Relaxed structures from a DFT study of Co on Ge's site at the 90° Shockley partial in Ge (Fd-3m)

They can include metastable forms and reference structures, such as a clean host or a free molecule. Learned potentials proposed many of the starting structures, and made any amorphous part.

The defect in the dipole's cell (CoGe575, charge -2, net moment 3 μB), relaxed in r2SCAN:
576
Lattice="19.6782 -19.7375 0.0104 21.9969 19.7375 -0.0297 0 0 16.0607" pbc="T T T"
Ge 20.499 -16.86 0.014
Ge 22.78 -16.02 0.013
Ge 15.734 -13.567 0.011
Ge 22.693 -13.562 0.009
Ge 18.051 -12.737 0.013
Ge 24.972 -12.694 0.007
Ge 11.007 -10.299 0.015
Ge 18.022 -10.27 0.009
Ge 24.949 -10.251 0.004
Ge 20.344 -9.45 0.008
Ge 20.377 -6.987 0.009
Ge 27.277 -6.991 -0.003
Ge 15.731 -6.159 0.002
Ge 22.701 -6.164 0.006
Ge 29.582 -6.187 0.025
Ge 8.61 -6.142 0.007
Ge 15.835 -3.689 0.004
Ge 22.808 -3.702 0.006
Ge 29.64 -3.743 0.026
Ge 3.82 -2.879 0.02
Ge 18.208 -2.879 0.003
Ge 25.141 -2.879 -0.002
Ge 18.523 -0.425 0.01
Ge 1.12 0.41 0.03
Ge 20.858 0.417 -0.01
Ge 35.52 2.826 -0.01
Ge 7.673 2.919 -0.005
Ge 21.154 2.87 0.002
Ge 14.358 3.023 0.017
Ge 30.633 3.576 0.036
Ge 23.503 3.701 0
Ge 37.823 3.705 -0.007
Ge 16.661 3.77 0.004
Ge 30.652 6.08 0.012
Ge 16.72 6.207 0.008
Ge 23.609 6.164 -0.001
Ge 32.999 6.933 -0.01
Ge 19.026 7.012 0
Ge 25.952 6.973 0
Ge 25.98 9.444 -0.003
Ge 12.165 9.469 -0.009
Ge 19.041 9.46 0.005
Ge 14.46 10.283 0.03
Ge 21.345 10.289 -0.007
Ge 28.314 10.26 0.008
Ge 21.303 12.747 -0.005
Ge 28.287 12.74 -0.006
Ge 16.723 13.577 -0.016
Ge 23.61 13.566 -0.012
Ge 23.512 16.027 -0.011
Ge 36.253 -3.717 0.101
Ge 3.488 -0.414 0.08
Ge 7.949 0.45 0.071
Ge 14.445 12.718 0.078
Ge 31.952 -2.997 0.197
Ge 13.925 0.645 0.274
Ge 32.528 -0.642 0.666
Ge 11.605 0.652 1.304
Ge 34.846 -0.779 1.663
Ge 11.043 3.005 1.841
Ge 12.197 -6.082 1.942
Ge 12.233 -3.576 1.874
Ge 24.345 0.403 1.937
Ge 8.715 7.07 1.938
Ge 17.037 -16.867 2.02
Ge 19.33 -16.023 2.022
Ge 19.231 -13.563 2.017
Ge 26.124 -13.528 1.999
Ge 14.502 -12.797 2.017
Ge 21.533 -12.734 2.014
Ge 14.502 -10.301 2.009
Ge 21.503 -10.276 2.012
Ge 28.379 -10.246 1.984
Ge 16.84 -9.464 2.019
Ge 30.69 -9.486 2.006
Ge 9.838 -9.437 2.024
Ge 23.806 -9.44 2.013
Ge 30.701 -7.067 2.014
Ge 16.876 -6.984 2.022
Ge 23.838 -6.988 2.013
Ge 9.842 -6.926 2.011
Ge 19.221 -6.17 2.018
Ge 26.147 -6.169 2.005
Ge 5.028 -3.687 2.033
Ge 19.329 -3.702 2.022
Ge 26.246 -3.715 2.006
Co 35.217 -3.025 2.032
Ge 21.678 -2.876 2.011
Ge 28.561 -2.92 2.04
Ge 7.352 -2.826 2.043
Ge 14.678 -2.815 1.988
Ge 28.825 -0.458 1.962
Ge 21.971 -0.421 1.991
Ge 17.493 0.426 2.039
Ge 39.347 0.401 1.983
Ge 4.261 2.884 2.013
Ge 17.719 2.884 2.016
Ge 24.662 2.858 1.994
Ge 34.183 3.525 2.003
Ge 27.059 3.641 1.987
Ge 20.042 3.707 2.011
Ge 6.506 3.767 1.98
Ge 13.272 3.903 1.998
Ge 34.16 6.044 1.992
Ge 27.13 6.124 1.995
Ge 20.145 6.164 2.007
Ge 13.3 6.309 2.012
Ge 29.493 6.918 2.035
Ge 15.609 7.045 2.016
Ge 22.465 6.997 2.004
Ge 29.506 9.424 2.012
Ge 15.611 9.472 2.028
Ge 22.494 9.46 2.003
Ge 17.901 10.3 2.009
Ge 24.817 10.282 2.001
Ge 17.841 12.743 2.007
Ge 24.788 12.75 1.999
Ge 20.133 13.568 1.999
Ge 27.11 13.581 2.001
Ge 20.024 16.021 1.989
Ge 22.309 16.842 1.992
Ge 22.002 19.305 1.998
Ge 32.971 -6.22 2.111
Ge 15.178 -0.383 2.084
Ge 4.664 0.432 2.086
Ge 31.725 2.745 2.109
Ge 33.073 -3.791 2.21
Ge 7.081 -0.355 2.195
Ge 31.13 0.329 2.407
Ge 11.742 -0.355 3.608
Ge 35.733 0.323 3.762
Ge 36.251 -3.768 3.944
Ge 11.129 -2.763 3.909
Ge 38.147 -0.465 3.928
Ge 27.671 0.375 3.934
Ge 9.886 3.857 3.862
Ge 9.873 6.28 3.922
Ge 20.508 -16.856 4.028
Ge 22.786 -16.013 4.03
Ge 15.726 -13.59 4.018
Ge 22.689 -13.562 4.023
Ge 18.045 -12.753 4.021
Ge 24.975 -12.729 4.017
Ge 11.005 -10.305 4.026
Ge 18.022 -10.285 4.021
Ge 24.94 -10.285 4.017
Ge 20.343 -9.461 4.019
Ge 27.231 -9.465 4
Ge 13.334 -9.43 4.007
Ge 20.378 -6.999 4.02
Ge 27.238 -7.038 4.012
Ge 13.35 -6.925 3.985
Ge 29.547 -6.306 4.014
Ge 22.698 -6.167 4.018
Ge 8.68 -6.055 4.029
Ge 15.713 -6.131 4.026
Ge 29.559 -3.902 4.041
Ge 22.805 -3.71 4.014
Ge 15.789 -3.648 4.035
Ge 8.668 -3.532 4.022
Ge 3.792 -2.889 4.03
Ge 18.184 -2.863 4.03
Ge 25.128 -2.887 4.008
Ge 3.469 -0.424 4.035
Ge 25.355 -0.429 3.985
Ge 1.14 0.418 4.006
Ge 20.875 0.415 4.033
Ge 28.171 2.807 4.033
Ge 35.486 2.799 3.989
Ge 14.295 2.912 3.982
Ge 21.167 2.87 4.014
Ge 7.621 3.016 4.014
Ge 16.607 3.716 4.019
Ge 23.517 3.698 4.002
Ge 37.8 3.679 3.985
Ge 16.698 6.17 4.021
Ge 23.621 6.166 4.005
Ge 32.999 6.923 4.007
Ge 19.008 6.989 4.013
Ge 25.967 6.979 4
Ge 12.16 7.077 4.016
Ge 19.031 9.441 4.009
Ge 12.155 9.494 4.023
Ge 25.999 9.46 4.002
Ge 14.465 10.259 4.043
Ge 21.335 10.276 4.011
Ge 28.339 10.294 4.011
Ge 21.294 12.735 4.004
Ge 28.334 12.792 4.003
Ge 16.73 13.542 4.049
Ge 23.599 13.555 4.005
Ge 23.494 16.013 3.997
Ge 18.84 16.814 3.998
Ge 18.502 -0.409 4.086
Ge 14.036 0.45 4.063
Ge 30.618 3.566 4.14
Ge 30.646 6.073 4.077
Ge 14.459 12.679 4.065
Ge 31.79 -3.021 4.178
Ge 8.05 0.627 4.299
Ge 31.241 -0.671 4.72
Ge 10.36 0.643 5.341
Ge 28.921 -0.644 5.75
Ge 34.907 -0.475 5.916
Ge 39.337 0.394 5.922
Ge 10.922 2.984 5.87
Ge 17.012 -16.877 6.024
Ge 19.313 -16.036 6.033
Ge 19.22 -13.574 6.032
Ge 26.123 -13.51 6.039
Ge 14.55 -12.746 6.024
Ge 21.524 -12.746 6.032
Ge 14.525 -10.267 6.013
Ge 21.491 -10.288 6.031
Ge 28.388 -10.255 6.002
Ge 23.795 -9.459 6.024
Ge 30.687 -9.455 6.038
Ge 9.836 -9.444 6.035
Ge 16.858 -9.449 6.025
Ge 16.89 -6.979 6.023
Ge 23.818 -7.011 6.027
Ge 30.688 -7.033 6.046
Ge 9.842 -6.938 6.032
Ge 19.232 -6.168 6.025
Ge 26.123 -6.204 6.019
Ge 12.191 -6.09 6.009
Ge 26.175 -3.767 6.028
Ge 5.012 -3.709 6.026
Ge 19.343 -3.706 6.025
Ge 12.221 -3.586 5.983
Ge 28.475 -3.021 6.017
Ge 21.691 -2.876 6.023
Ge 35.199 -2.946 6.003
Ge 7.314 -2.823 6.018
Ge 21.986 -0.424 6.034
Ge 24.32 0.42 6.012
Ge 4.268 2.898 6.027
Ge 17.706 2.875 6.029
Ge 24.638 2.873 6.02
Ge 13.233 3.746 5.999
Ge 20.039 3.699 6.019
Ge 27.012 3.682 6.016
Ge 34.314 3.668 6.017
Ge 6.518 3.792 6.042
Ge 34.225 6.141 6.014
Ge 13.268 6.191 6.008
Ge 20.142 6.161 6.02
Ge 27.111 6.153 6.019
Ge 8.732 7.05 5.957
Ge 15.574 6.995 6.03
Ge 22.467 6.985 6.015
Ge 29.466 6.96 6.049
Ge 15.593 9.435 6.044
Ge 22.495 9.448 6.014
Ge 29.496 9.45 6.027
Ge 17.9 10.24 6.029
Ge 24.818 10.266 6.013
Ge 17.87 12.676 6.022
Ge 24.784 12.734 6.008
Ge 20.143 13.557 6.017
Ge 27.104 13.561 6.009
Ge 20.048 16.014 5.995
Ge 22.331 16.846 6.009
Ge 22.029 19.313 5.978
Ge 32.987 -6.257 6.081
Ge 32.964 -3.832 6.14
Ge 14.633 -2.814 6.068
Ge 6.802 -0.384 6.128
Ge 4.497 0.43 6.066
Ge 17.322 0.43 6.096
Ge 31.997 2.788 6.132
Ge 14.895 -0.345 6.202
Ge 32.631 0.374 6.418
Ge 10.23 -0.388 7.619
Ge 27.944 0.339 7.848
Ge 10.851 -2.801 7.915
Ge 36.032 0.368 7.899
Ge 9.89 3.844 7.912
Ge 20.501 -16.86 8.042
Ge 22.782 -16.02 8.042
Ge 15.732 -13.573 8.039
Ge 22.694 -13.562 8.039
Ge 18.049 -12.741 8.042
Ge 24.973 -12.694 8.038
Ge 11.005 -10.296 8.047
Ge 18.02 -10.273 8.039
Ge 24.949 -10.251 8.035
Ge 13.343 -9.455 8.023
Ge 20.341 -9.452 8.038
Ge 27.25 -9.431 8.01
Ge 13.376 -6.966 8
Ge 20.374 -6.989 8.039
Ge 27.273 -6.99 8.027
Ge 15.73 -6.159 8.032
Ge 22.699 -6.165 8.036
Ge 29.581 -6.189 8.048
Ge 8.611 -6.142 8.037
Ge 36.311 -3.795 8.009
Ge 8.528 -3.665 8.026
Ge 15.834 -3.689 8.034
Ge 22.8 -3.702 8.039
Ge 18.206 -2.879 8.033
Ge 25.13 -2.878 8.032
Ge 18.523 -0.426 8.041
Ge 25.518 -0.433 7.959
Ge 38.339 -0.442 7.976
Ge 20.857 0.416 8.019
Ge 28.209 2.807 7.984
Ge 35.52 2.809 8.024
Ge 7.673 2.918 8.024
Ge 21.154 2.869 8.031
Ge 14.358 3.021 8.047
Ge 23.502 3.701 8.029
Ge 37.823 3.697 8.019
Ge 16.662 3.768 8.035
Ge 30.649 6.083 8.04
Ge 16.721 6.204 8.038
Ge 23.609 6.163 8.028
Ge 9.867 6.266 7.966
Ge 32.996 6.937 8.018
Ge 12.165 7.042 8.01
Ge 19.03 7.002 8.034
Ge 25.952 6.973 8.029
Ge 19.049 9.447 8.038
Ge 25.981 9.443 8.026
Ge 12.162 9.463 8.018
Ge 21.35 10.282 8.025
Ge 28.314 10.261 8.037
Ge 21.312 12.74 8.021
Ge 28.288 12.74 8.024
Ge 16.725 13.508 8.016
Ge 23.617 13.564 8.02
Ge 23.523 16.026 8.014
Ge 18.889 16.825 8.007
Ge 29.615 -3.743 8.058
Ge 3.829 -2.879 8.051
Ge 3.492 -0.415 8.11
Ge 1.124 0.409 8.056
Ge 7.95 0.45 8.101
Ge 30.625 3.578 8.06
Ge 14.461 10.263 8.055
Ge 14.434 12.695 8.085
Ge 31.928 -2.99 8.183
Ge 13.925 0.643 8.305
Ge 32.488 -0.645 8.699
Ge 11.605 0.651 9.335
Ge 34.797 -0.635 9.742
Ge 12.233 -3.575 9.905
Ge 11.044 3.004 9.872
Ge 17.042 -16.861 10.047
Ge 19.232 -13.561 10.047
Ge 26.126 -13.526 10.03
Ge 14.502 -12.799 10.045
Ge 21.534 -12.734 10.045
Ge 14.5 -10.301 10.039
Ge 21.503 -10.276 10.042
Ge 28.381 -10.244 10.014
Ge 16.838 -9.466 10.049
Ge 30.694 -9.488 10.035
Ge 23.806 -9.439 10.044
Ge 30.689 -7.068 10.043
Ge 23.836 -6.987 10.043
Ge 9.842 -6.923 10.041
Ge 19.219 -6.171 10.049
Ge 26.146 -6.168 10.036
Ge 12.197 -6.081 9.973
Ge 26.239 -3.714 10.038
Ge 35.226 -3.024 10.04
Ge 21.672 -2.876 10.043
Ge 14.678 -2.815 10.018
Ge 28.807 -0.451 9.985
Ge 21.967 -0.421 10.022
Ge 24.34 0.405 9.969
Ge 39.361 0.411 10.01
Ge 4.264 2.885 10.043
Ge 17.72 2.882 10.047
Ge 24.659 2.859 10.024
Ge 34.174 3.524 10.024
Ge 27.055 3.643 10.018
Ge 20.044 3.701 10.043
Ge 6.508 3.769 10.01
Ge 13.273 3.902 10.029
Ge 34.157 6.048 10.019
Ge 27.128 6.126 10.025
Ge 20.148 6.156 10.04
Ge 13.3 6.308 10.043
Ge 15.61 7.041 10.047
Ge 22.467 6.994 10.036
Ge 8.717 7.071 9.968
Ge 29.506 9.426 10.042
Ge 22.498 9.456 10.035
Ge 17.906 10.284 10.042
Ge 24.821 10.279 10.032
Ge 17.86 12.728 10.043
Ge 24.794 12.747 10.03
Ge 20.149 13.557 10.031
Ge 27.115 13.581 10.032
Ge 20.045 16.008 10.018
Ge 22.327 16.843 10.019
Ge 22.013 19.307 10.029
Ge 19.336 -16.02 10.051
Ge 9.836 -9.432 10.054
Ge 16.874 -6.985 10.052
Ge 32.978 -6.274 10.136
Ge 5.038 -3.687 10.063
Ge 19.324 -3.703 10.053
Ge 28.554 -2.914 10.076
Ge 7.359 -2.826 10.073
Ge 15.179 -0.384 10.116
Ge 4.669 0.433 10.116
Ge 17.493 0.425 10.07
Ge 31.71 2.757 10.138
Ge 29.491 6.921 10.063
Ge 15.611 9.468 10.06
Ge 32.956 -3.85 10.2
Ge 7.085 -0.355 10.226
Ge 31.104 0.345 10.433
Ge 11.743 -0.355 11.639
Ge 11.131 -2.762 11.941
Ge 35.749 0.344 11.853
Ge 9.887 3.858 11.893
Ge 15.724 -13.588 12.048
Ge 24.977 -12.728 12.047
Ge 24.941 -10.283 12.047
Ge 27.234 -9.463 12.03
Ge 13.333 -9.43 12.038
Ge 20.377 -6.999 12.05
Ge 27.239 -7.035 12.042
Ge 13.35 -6.924 12.015
Ge 29.55 -6.303 12.049
Ge 22.697 -6.167 12.049
Ge 22.802 -3.709 12.044
Ge 25.124 -2.886 12.04
Ge 25.353 -0.428 12.015
Ge 38.169 -0.441 11.962
Ge 1.146 0.42 12.038
Ge 27.668 0.377 11.968
Ge 35.484 2.817 12.006
Ge 14.295 2.912 12.013
Ge 21.167 2.868 12.047
Ge 7.622 3.018 12.045
Ge 23.516 3.697 12.034
Ge 37.806 3.68 12.015
Ge 23.622 6.165 12.037
Ge 9.875 6.282 11.953
Ge 32.996 6.926 12.036
Ge 19.011 6.984 12.043
Ge 25.967 6.978 12.032
Ge 12.162 7.079 12.047
Ge 19.035 9.435 12.044
Ge 26 9.459 12.034
Ge 21.338 10.273 12.042
Ge 28.339 10.293 12.042
Ge 21.3 12.731 12.041
Ge 28.336 12.791 12.035
Ge 23.605 13.554 12.034
Ge 23.503 16.012 12.026
Ge 18.897 16.843 12.027
Ge 20.511 -16.854 12.059
Ge 22.789 -16.012 12.06
Ge 22.69 -13.56 12.053
Ge 18.045 -12.754 12.052
Ge 11.004 -10.302 12.054
Ge 18.02 -10.286 12.051
Ge 20.342 -9.462 12.05
Ge 8.68 -6.053 12.06
Ge 15.713 -6.131 12.057
Ge 29.576 -3.898 12.064
Ge 36.324 -3.763 12.078
Ge 15.787 -3.648 12.066
Ge 8.67 -3.531 12.055
Ge 3.8 -2.888 12.057
Ge 18.181 -2.863 12.062
Ge 3.474 -0.424 12.064
Ge 18.502 -0.41 12.118
Ge 14.036 0.45 12.094
Ge 20.875 0.414 12.067
Ge 28.166 2.811 12.064
Ge 16.607 3.717 12.05
Ge 30.642 6.079 12.105
Ge 16.699 6.171 12.054
Ge 12.156 9.498 12.056
Ge 14.47 10.257 12.076
Ge 14.45 12.679 12.117
Ge 16.723 13.531 12.064
Ge 31.809 -3.007 12.229
Ge 30.611 3.575 12.173
Ge 8.051 0.629 12.33
Ge 31.238 -0.651 12.737
Ge 10.361 0.644 13.372
Ge 28.922 -0.652 13.777
Ge 10.923 2.986 13.902
Ge 14.526 -10.265 14.043
Ge 28.39 -10.253 14.033
Ge 12.191 -6.091 14.04
Ge 12.222 -3.587 14.015
Ge 28.488 -3.029 14.048
Ge 7.313 -2.822 14.049
Ge 34.888 -0.461 13.976
Ge 24.325 0.419 14.047
Ge 39.341 0.405 13.973
Ge 13.233 3.749 14.029
Ge 34.311 3.671 14.048
Ge 34.225 6.144 14.039
Ge 13.269 6.195 14.039
Ge 22.467 6.986 14.046
Ge 8.733 7.051 13.988
Ge 22.495 9.449 14.048
Ge 24.818 10.267 14.043
Ge 24.784 12.735 14.041
Ge 20.14 13.562 14.043
Ge 27.104 13.562 14.04
Ge 20.052 16.021 14.044
Ge 22.335 16.849 14.033
Ge 22.031 19.316 14.008
Ge 17.013 -16.868 14.059
Ge 19.315 -16.032 14.064
Ge 19.221 -13.572 14.064
Ge 26.124 -13.509 14.07
Ge 14.55 -12.744 14.057
Ge 21.525 -12.744 14.063
Ge 21.492 -10.287 14.061
Ge 23.796 -9.459 14.054
Ge 30.689 -9.451 14.072
Ge 9.837 -9.444 14.066
Ge 16.859 -9.448 14.056
Ge 16.891 -6.978 14.053
Ge 23.819 -7.01 14.057
Ge 30.689 -7.03 14.082
Ge 9.842 -6.938 14.063
Ge 19.233 -6.167 14.056
Ge 26.125 -6.205 14.051
Ge 32.987 -6.248 14.134
Ge 26.184 -3.768 14.051
Ge 5.011 -3.709 14.058
Ge 19.343 -3.705 14.055
Ge 21.691 -2.876 14.055
Ge 35.204 -2.927 14.085
Ge 14.633 -2.814 14.1
Ge 21.989 -0.424 14.066
Ge 4.497 0.43 14.097
Ge 17.322 0.431 14.127
Ge 4.268 2.898 14.058
Ge 17.706 2.876 14.06
Ge 24.639 2.873 14.053
Ge 20.039 3.699 14.051
Ge 27.013 3.682 14.052
Ge 6.518 3.793 14.073
Ge 20.142 6.161 14.052
Ge 27.112 6.153 14.051
Ge 15.575 7.002 14.062
Ge 29.467 6.96 14.082
Ge 15.593 9.443 14.084
Ge 29.497 9.449 14.058
Ge 17.897 10.256 14.051
Ge 17.86 12.697 14.065
Ge 32.972 -3.824 14.195
Ge 6.801 -0.383 14.158
Ge 14.895 -0.345 14.233
Ge 31.992 2.794 14.154
Ge 32.604 0.383 14.454
Ge 10.229 -0.387 15.65
Ge 10.849 -2.801 15.945
Ge 27.959 0.336 15.884
Ge 9.889 3.846 15.942
Ge 27.25 -9.431 16.041
Ge 13.377 -6.967 16.031
Ge 25.53 -0.435 15.99
Ge 38.322 -0.443 16.005
Ge 36.019 0.397 15.953
Ge 28.217 2.806 16.015
Ge 9.867 6.269 15.997
Ge 12.166 7.048 16.041
Ge 18.857 16.823 16.033
Ge 13.344 -9.456 16.054
Ge 8.525 -3.665 16.057
